Relaxed point defects in Cu2SiO3 (Amm2)

Each is one defect in a periodic cell, named by the atoms that it adds and removes. Nearby atoms may have rearranged, and its site needn't be the most stable one. Unless it was free, the lattice is the bulk crystal's, which may come from another functional.

One Cu vacancy (Cu15O24Si8, charge -1), relaxed in r2SCAN:
47
Lattice="-6.2363 -7.2776 2.4302 6.2363 -7.2776 2.4302 0 7.2776 7.2907" pbc="T T T"
O -0.032 -3.196 1.85
O -4.882 -5.463 2.366
O -1.36 -5.465 2.386
O 1.311 -5.415 2.372
O 4.921 -5.416 2.379
Cu 3.116 -5.297 2.419
Si -0.072 -4.598 2.695
O 0.004 4.105 4.248
O 0.017 -10.469 4.28
O -0.004 -4.12 4.264
Cu 3.12 -1.951 4.806
Cu -3.116 -1.916 4.813
O -1.302 -1.835 4.797
O 1.307 -1.848 4.795
Cu -1.306 0.008 4.823
Cu 1.31 -0.004 4.821
O 1.306 1.843 4.803
O -1.305 1.853 4.801
Si 0.069 -11.875 5.12
Si -0.002 -2.758 5.113
Si 0.004 2.753 5.137
O 0.013 -11.401 6.691
O -0.002 -3.174 6.683
O 0.011 3.194 6.688
O -1.303 -9.13 7.216
O 1.305 -9.114 7.222
O -1.305 -5.437 7.234
O 1.305 -5.426 7.234
Cu -1.308 -7.285 7.251
Cu 1.308 -7.272 7.253
Cu -3.118 -5.325 7.256
Cu 3.118 -5.316 7.259
Si 0.007 -10.038 7.538
Si -0.004 -4.527 7.571
Si -0.006 4.542 7.597
O -0.012 -4.087 9.122
Cu 3.116 -1.896 9.673
O -4.929 -1.84 9.71
O -1.311 -1.842 9.698
O 1.299 -1.834 9.657
O 4.933 -1.835 9.657
Cu -4.873 0.018 9.688
Cu -1.367 0.016 9.696
Cu 1.281 0.018 9.662
Cu 4.95 0.017 9.671
Cu -3.12 -1.973 9.768
Si 0.001 -2.736 10.025

One interstitial O atom (Cu16O25Si8, charge -2), loosely relaxed in r2SCAN:
49
Lattice="-6.2363 -7.2776 2.4302 6.2363 -7.2776 2.4302 0 7.2776 7.2907" pbc="T T T"
O -0.332 -3.431 1.747
O 1.306 -5.522 2.439
Cu -4.939 -7.463 2.518
O -4.931 -5.605 2.535
O 4.893 -5.476 2.458
Cu 3.319 -4.376 2.5
O 2.292 -2.819 2.535
Cu -1.362 -7.407 2.737
Cu -3.121 -5.491 2.769
Si 0.034 -4.606 2.808
O -1.309 -5.568 2.904
Cu -2.873 -9.505 3.591
Cu 3.488 -2.175 3.749
O 0.172 -10.618 4.178
O 0.181 -3.935 4.28
O -1.302 1.945 4.527
Cu -1.251 0.096 4.629
Cu -3.052 -1.865 4.731
O -1.234 -1.743 4.704
O 1.307 1.921 4.676
Cu 1.394 0.087 4.873
Si -0.007 2.806 5.017
O 1.43 -1.687 5.132
Si 0.016 -11.907 5.157
Si 0.111 -2.58 5.154
O -6.139 -3.07 6.65
O -0.141 3.13 6.583
O 0.048 -11.309 6.669
O -0.124 -3.091 6.694
O -1.314 -5.416 7.021
O 1.357 -9.049 7.134
Cu -1.357 -7.249 7.126
Cu 1.314 -7.202 7.121
O 1.297 -5.351 7.122
Cu -3.119 -5.278 7.084
Cu 3.119 -5.263 7.085
O -1.3 -9.06 7.298
O 1.238 5.285 7.26
Si 0.041 -9.932 7.516
Si -0.049 -4.499 7.457
Si -0.093 4.452 7.556
O -0.101 -4.179 9.045
O 1.224 -1.908 9.512
Cu 3.034 -1.995 9.639
O 4.837 -1.886 9.649
Cu 1.253 -0.053 9.648
O -1.395 -1.953 9.733
Cu 4.863 -0.04 9.714
Si -0.045 -2.825 9.945

One interstitial O atom (Cu16O25Si8, charge -1, atomic moments summing to 1 μB), loosely relaxed in r2SCAN:
49
Lattice="-6.2363 -7.2776 2.4302 6.2363 -7.2776 2.4302 0 7.2776 7.2907" pbc="T T T"
O -0.351 -3.433 1.731
O 1.361 -5.487 2.423
O 4.867 -5.485 2.517
Cu -4.94 -7.453 2.597
O -4.927 -5.603 2.57
Cu 3.225 -4.483 2.554
O 2.24 -2.944 2.582
Cu -1.359 -7.434 2.711
Cu -3.098 -5.501 2.73
O -1.274 -5.605 2.825
Si 0.037 -4.604 2.782
Cu -2.966 -9.567 3.618
Cu 3.3 -2.278 3.906
O 0.118 -10.648 4.2
O 0.157 -3.952 4.263
O -1.277 1.959 4.519
Cu -1.244 0.111 4.622
O 1.334 1.943 4.65
Cu -3.049 -1.854 4.744
O -1.214 -1.727 4.717
Cu 1.411 0.103 4.79
O 1.483 -1.701 4.966
Si 0.017 2.829 4.997
Si 0.132 -2.577 5.111
Si 0.011 -11.925 5.192
O -6.148 -3.033 6.642
O -0.086 3.149 6.568
O 0.017 -11.305 6.689
O -0.02 -3.055 6.668
O -1.28 -5.383 7.005
Cu -3.09 -5.249 7.049
O 1.344 -9.032 7.109
Cu -1.319 -7.223 7.123
Cu 1.337 -7.186 7.123
O 1.328 -5.337 7.125
Cu 3.145 -5.238 7.08
O -1.334 -9.055 7.234
Si -0.009 -4.468 7.443
O 1.266 5.294 7.36
Si 0.026 -9.907 7.504
Si -0.093 4.459 7.546
O -0.092 -4.14 9.027
Cu 3.027 -1.981 9.626
O 1.201 -1.879 9.588
O 4.844 -1.887 9.596
Cu 1.272 -0.031 9.667
Cu 4.858 -0.049 9.721
O -1.448 -1.985 9.819
Si -0.061 -2.825 9.977

One interstitial Cu atom (Cu17O24Si8, charge +1), relaxed in r2SCAN:
49
Lattice="-6.2363 -7.2776 2.4302 6.2363 -7.2776 2.4302 0 7.2776 7.2907" pbc="T T T"
O -0.529 -3.504 1.765
O 1.202 -5.452 2.353
O 4.864 -5.445 2.356
Cu 3.034 -5.298 2.374
Cu 1.544 -1.763 2.559
Cu -1.334 -7.565 2.691
O -1.409 -5.746 2.811
Si -0.172 -4.715 2.792
Cu -3.218 -5.57 2.926
Cu -5.036 -7.41 3.033
O -5.037 -5.583 2.98
O 0.298 -10.712 4.184
O -0.007 -4.032 4.248
O 1.272 -1.739 4.45
Cu 1.311 0.155 4.453
O 1.367 1.992 4.532
Cu -3.165 -1.866 4.73
O -1.332 -1.741 4.738
Cu 3.107 -1.737 4.696
Cu -1.309 0.115 4.776
O -1.242 1.962 4.806
Si -0.022 -2.632 5.035
Si 0.086 2.864 5.019
Si -0.071 -11.862 5.251
O 0.209 -2.948 6.597
O 0.255 3.243 6.593
O -0.367 -11.15 6.669
O 1.379 -5.326 6.899
O -1.239 -5.159 6.937
Cu 1.326 -7.172 7.009
Cu -3.055 -5.112 6.974
O 1.252 -9.027 7.082
Cu -1.289 -6.994 7.143
Cu 3.183 -5.206 7.082
O -1.352 -8.811 7.374
Si 0.13 -4.398 7.359
Si -0.088 -9.818 7.539
Si -0.11 4.4 7.634
O 1.294 5.266 7.953
O 0.175 -4.141 8.952
O 0.017 -10.286 9.087
O 4.991 -1.859 9.546
O 1.33 -1.862 9.623
Cu 3.151 -1.939 9.594
Cu 4.898 -0.014 9.64
Cu 1.292 -0.027 9.673
O -1.307 -2.118 9.81
Si 0.122 -2.888 9.971
Cu -3.097 -2.197 10.162

One interstitial Si atom (Cu16O24Si9, charge +2), loosely relaxed in r2SCAN:
49
Lattice="-6.2363 -7.2776 2.4302 6.2363 -7.2776 2.4302 0 7.2776 7.2907" pbc="T T T"
O 0.814 -3.29 1.816
O -1.174 -5.202 1.991
Cu -3.028 -5.116 2.12
Si 2.664 -3.037 2.163
O 4.99 -5.58 2.46
Cu 3.186 -5.314 2.548
Cu 1.401 -7.472 2.582
O 1.387 -5.648 2.62
Si 0.14 -4.611 2.697
Cu 4.995 -7.384 2.785
O -0.292 -10.474 4.246
O -0.095 -4.055 4.168
Cu 2.993 -2.071 4.305
O 1.207 -1.794 4.64
O 1.376 -12.528 4.654
O -1.412 -1.818 4.747
Cu 1.187 0.054 4.706
O 1.216 1.905 4.706
Cu -3.235 -1.885 4.846
Cu -1.396 0.021 4.912
Si -0.002 -11.804 5.118
Si -0.098 -2.698 5.07
O -1.391 1.854 5.083
Si -0.074 2.789 5.137
O -0.014 -3.159 6.608
O 0.007 -11.375 6.672
O 5.971 -3.162 6.656
O 0.136 3.315 6.673
O -1.438 -9.14 7.055
Cu -1.384 -7.285 7.09
O -1.379 -5.428 7.1
Cu -3.195 -5.317 7.153
O 1.182 -9.078 7.302
Cu 1.19 -7.241 7.328
O 1.224 -5.402 7.351
Si -0.123 -10.006 7.531
Cu 3.03 -5.31 7.489
Si -0.111 -4.502 7.522
Si 0.202 4.596 7.609
O -1.202 5.323 7.888
O -0.266 -4.003 9.056
Cu -1.222 0.203 9.456
O -4.863 -1.642 9.613
Cu -4.87 0.191 9.569
O -1.241 -1.613 9.685
O 1.39 -2.03 9.808
Cu -3.05 -1.837 9.944
Si -0.068 -2.718 10.003
Cu 3.202 -2.127 10.097

One interstitial Si atom (Cu16O24Si9, charge +1, atomic moments summing to 0.7 μB), loosely relaxed in r2SCAN:
49
Lattice="-6.2363 -7.2776 2.4302 6.2363 -7.2776 2.4302 0 7.2776 7.2907" pbc="T T T"
O 0.773 -3.303 1.795
Si 2.737 -3.086 2.034
O -1.159 -5.228 2.079
Cu -3.003 -5.123 2.217
O -4.832 -5.248 2.324
O 5.022 -5.576 2.434
Cu 3.201 -5.335 2.513
Cu 1.411 -7.459 2.615
O 1.398 -5.635 2.708
Si 0.162 -4.583 2.737
Cu 5.013 -7.379 2.758
Cu 2.988 -2.174 4.069
O -0.232 -10.466 4.232
O -0.078 -3.998 4.197
O -1.409 -1.79 4.733
O 1.187 1.894 4.711
Cu -3.236 -1.888 4.81
O 1.259 -1.788 4.848
Cu 1.229 0.046 4.794
Cu -1.419 0.047 4.876
O -1.422 1.883 5.035
Si 0.005 -11.79 5.136
Si -0.089 -2.65 5.119
Si -0.091 2.793 5.138
O -0.052 -11.334 6.681
O -0.138 -3.14 6.656
O 6.025 -3.141 6.682
O 0.09 3.293 6.681
Cu -1.456 -7.277 7.149
O -1.421 -5.426 7.146
O -1.481 -9.115 7.187
O 1.193 -5.39 7.228
Cu -3.232 -5.3 7.166
O 1.179 -9.071 7.286
Cu 1.18 -7.232 7.283
Cu 2.999 -5.31 7.418
Si -0.136 -4.51 7.519
Si -0.147 -9.966 7.556
Si 0.199 4.584 7.606
O -1.2 5.333 7.871
O -0.18 -4.06 9.078
Cu -1.196 0.177 9.484
O -4.884 -1.655 9.553
O -1.216 -1.657 9.599
Cu -4.856 0.184 9.589
O 1.408 -2.016 9.771
Cu -3.044 -1.92 9.815
Si -0.038 -2.731 9.978
Cu 3.218 -2.112 10.053

O in place of one Cu atom (Cu15O25Si8, charge +1), loosely relaxed in r2SCAN:
48
Lattice="-6.2363 -7.2776 2.4302 6.2363 -7.2776 2.4302 0 7.2776 7.2907" pbc="T T T"
O 0.182 -3.21 1.82
O 1.449 -5.479 2.429
O -1.195 -5.392 2.358
Cu -3.008 -5.125 2.388
Cu 1.254 -7.302 2.483
Cu 3.284 -5.581 2.465
Si 0.144 -4.554 2.729
O -0.321 -10.375 4.283
O 0.123 -4.128 4.283
O -0.08 4.078 4.288
O 1.456 -12.343 4.709
O -1.334 1.758 4.749
O -1.143 -12.818 4.792
O -1.308 -1.926 4.758
Cu 3.121 -1.902 4.83
O 1.309 -1.815 4.79
Cu -1.309 -0.082 4.765
Cu 1.259 0.014 4.788
O 1.294 1.847 4.782
Cu -3.124 -2.055 4.856
Si 0.066 -11.738 5.112
Si 0.035 -2.757 5.14
Si -0.054 2.689 5.109
O -0.063 -11.356 6.694
O 0.041 -3.166 6.704
O -0.1 3.068 6.695
Cu -1.256 -7.243 7.217
O -1.315 -5.41 7.173
Cu -3.126 -5.319 7.21
O -1.31 -9.072 7.266
O 1.304 -9.136 7.302
Cu 1.261 -7.297 7.344
Cu 3.095 -5.387 7.315
O 1.283 -5.452 7.355
Si -0.032 -10.024 7.591
Si -0.023 -4.516 7.596
Si -0.087 4.418 7.563
O -0.134 -4.05 9.138
O -5.057 -1.951 9.398
Cu -3.238 -1.818 9.535
O -1.416 -1.748 9.572
O -5.303 -0.465 9.615
Cu -1.272 0.073 9.639
Cu 5.299 -0.085 9.698
O 1.215 -1.851 9.757
Cu 3.041 -1.916 9.778
O 4.858 -1.92 9.779
Si -0.158 -2.697 10.022

O in place of one Cu atom (Cu15O25Si8, charge -1), relaxed in r2SCAN:
48
Lattice="-6.2363 -7.2776 2.4302 6.2363 -7.2776 2.4302 0 7.2776 7.2907" pbc="T T T"
O 0.019 -3.157 1.807
O 1.364 -5.412 2.238
Cu 3.195 -5.355 2.252
Cu -3.063 -5.015 2.306
O -1.28 -5.378 2.421
O -4.845 -6.658 2.509
Si 0.075 -4.521 2.658
O 0.172 -4.14 4.238
O -0.222 -10.252 4.273
O 1.38 -12.237 4.56
O -1.235 -12.732 4.659
O -1.389 1.666 4.677
O -1.34 -2.014 4.799
Cu -1.371 -0.168 4.759
Cu -3.158 -2.106 4.891
Cu 3.086 -1.92 4.857
O 1.276 -1.82 4.865
Si -0.091 -11.685 5.044
Cu 1.249 0.016 4.981
Si 0.027 -2.814 5.144
O 1.21 1.855 5.05
Si -0.199 2.652 5.195
O -0.094 -11.379 6.641
O 0.031 -3.269 6.694
O 6.046 -3.301 6.696
O -0.506 3.074 6.722
O -1.339 -9.105 7.246
Cu -1.369 -7.263 7.348
Cu 3.042 -5.497 7.29
O 1.271 -9.224 7.367
Cu 1.252 -7.384 7.389
O 1.229 -5.542 7.366
O -1.386 -5.415 7.399
Cu -3.206 -5.287 7.505
Si -0.015 4.449 7.492
Si -0.087 -10.08 7.597
Si -0.029 -4.564 7.661
O 0.029 -4.023 9.176
O -4.848 -2.396 9.347
Cu -3.1 -2.074 9.482
O -1.284 -1.747 9.475
Cu -1.301 0.075 9.604
O 5.042 -1.715 9.692
Cu 6.007 -0.1 9.68
Cu 1.356 0.03 9.654
O 1.373 -1.811 9.762
Cu 3.22 -1.82 9.768
Si -0.016 -2.621 9.991

O in place of one Cu atom (Cu15O25Si8, charge -2, atomic moments summing to 1 μB), loosely relaxed in r2SCAN:
48
Lattice="-6.2363 -7.2776 2.4302 6.2363 -7.2776 2.4302 0 7.2776 7.2907" pbc="T T T"
Cu 0.109 0.008 0.41
O 0.09 -3.262 1.757
O -1.244 -5.475 2.343
Cu 3.384 -5.542 2.359
O 1.495 -5.45 2.371
Cu 1.417 -7.294 2.464
Si 0.099 -4.618 2.622
Cu -3.25 -5.991 2.702
O -4.367 -7.339 3.362
O -0.374 -10.397 4.169
O 0.069 -4.156 4.197
O -1.422 -1.949 4.601
Cu -1.437 -0.093 4.611
O -1.463 1.748 4.607
Cu -3.244 -1.989 4.737
O 1.185 -1.808 4.728
O -0.993 -12.929 4.751
O 1.624 -11.95 4.818
Cu 2.996 -1.879 4.829
Cu 1.169 0.035 4.812
Si -0.085 -2.779 5.01
O 1.124 1.869 4.981
Si 0.076 -11.716 5.057
Si -0.257 2.716 5.142
O -0.244 -11.286 6.622
O -0.139 -3.164 6.584
O 6.037 -3.226 6.663
O -0.573 3.147 6.655
O 1.136 -5.445 7.054
Cu 2.959 -5.412 7.076
Cu 1.152 -7.283 7.2
O 1.179 -9.119 7.289
O -1.433 -9.01 7.312
O -1.063 5.654 7.347
Cu -1.461 -7.171 7.38
O -1.468 -5.323 7.39
Cu -3.296 -5.228 7.453
Si -0.086 -4.478 7.53
Si 0.062 4.46 7.465
Si -0.163 -10 7.561
O 0.161 -4.008 9.042
O -4.71 -2.57 9.325
O -1.288 -1.829 9.383
Cu -1.208 -0.011 9.512
Cu -3.281 -1.342 9.823
O 1.421 -1.858 9.868
Cu 3.321 -1.78 9.861
Si -0.013 -2.66 9.954

Cu in place of one O atom (Cu17O23Si8, charge +1), loosely relaxed in r2SCAN:
48
Lattice="-6.2363 -7.2776 2.4302 6.2363 -7.2776 2.4302 0 7.2776 7.2907" pbc="T T T"
O 0.125 -3.478 1.631
O -1.298 -5.579 2.465
Cu -1.323 -7.424 2.606
O 1.357 -5.627 2.569
Cu 1.28 -7.466 2.701
Si 0.034 -4.678 2.7
Cu -4.929 -7.286 2.799
Cu -3.082 -5.433 2.884
Cu 3.118 -5.444 3.027
Cu 4.942 -7.31 3.066
O -4.888 -5.482 3.25
O 4.941 -5.473 3.454
O -0.146 -11.052 4.204
O 0.001 -4.03 4.178
O -1.251 2.039 4.33
Cu -3.011 -1.807 4.449
Cu -1.213 0.158 4.45
O -1.195 -1.682 4.603
Cu 3.225 -2.031 4.664
O 1.417 -1.82 4.707
Cu 1.393 0.023 4.711
O 1.344 1.862 4.723
Si 0.09 2.872 4.849
Cu 4.086 -4.306 4.962
Si 0.045 -2.651 5.01
Si 0.051 -11.782 5.617
O -5.934 -3.136 6.294
O -0.14 3.371 6.355
O -0.013 -3.065 6.576
O 1.408 -9.027 6.714
Cu 1.371 -7.181 6.864
O -1.208 -9.087 6.966
Cu -1.234 -7.24 6.968
O -1.257 -5.394 6.979
Cu 3.153 -5.172 7.007
Cu -3.071 -5.325 7.077
O 1.351 -5.338 7.062
Si 0.164 -9.982 7.156
Si 0.01 -4.465 7.395
Si -0.019 4.522 7.491
O -0.025 -4.112 8.965
O -4.968 -1.807 9.639
Cu -3.164 -2.009 9.825
O -1.348 -1.997 9.936
O 4.89 -1.82 9.89
O 1.269 -2.038 10.049
Cu 3.087 -2.037 10.009
Si -0.059 -2.966 10.099

Cu in place of one O atom (Cu17O23Si8, charge -1), loosely relaxed in r2SCAN:
48
Lattice="-6.2363 -7.2776 2.4302 6.2363 -7.2776 2.4302 0 7.2776 7.2907" pbc="T T T"
O -0.095 -3.195 1.805
O 4.81 -5.235 2.339
Cu -5.017 -6.786 2.367
O 1.227 -5.451 2.361
Cu 3.02 -5.203 2.407
Cu -1.29 -7.352 2.505
O -1.384 -5.5 2.468
Si -0.094 -4.556 2.69
O 0.311 -10.616 4.181
O -0.043 -4.062 4.236
Cu 3.139 -1.971 4.691
O -1.305 -1.783 4.815
O 1.318 -1.837 4.836
Cu 1.266 0.017 4.828
O 1.237 1.867 4.82
Cu -3.116 -1.913 4.975
Si 0.132 -12.034 5.054
Si -0.017 -2.718 5.131
Cu -1.356 0.052 5.055
O -1.399 1.881 5.222
Si -0.063 2.788 5.193
O 0.243 -11.429 6.586
O 5.98 -3.291 6.555
O 0.239 3.513 6.612
O -0.076 -3.19 6.681
O -1.272 -9.212 6.946
Cu -1.272 -7.354 7.072
O 1.341 -5.417 7.114
O -1.341 -5.5 7.177
Cu -3.166 -5.381 7.27
O 1.306 -9.105 7.437
Si 0.01 -10.088 7.464
Cu 1.363 -7.23 7.464
Si 0.002 -4.613 7.459
Si 0.037 4.757 7.624
Cu 3.14 -5.657 8.642
Cu -2.866 1.455 8.569
O -0.018 -4.202 9.075
O 1.282 -1.881 9.465
Cu 3.113 -1.937 9.607
Cu 1.284 -0.024 9.572
O 4.921 -1.687 9.704
Cu 4.853 0.172 9.653
O -1.325 -1.949 9.826
Cu -3.163 -1.779 9.92
Si 0.042 -2.81 9.97
O -4.963 -1.462 9.985
Cu 1.294 -5.554 10.071
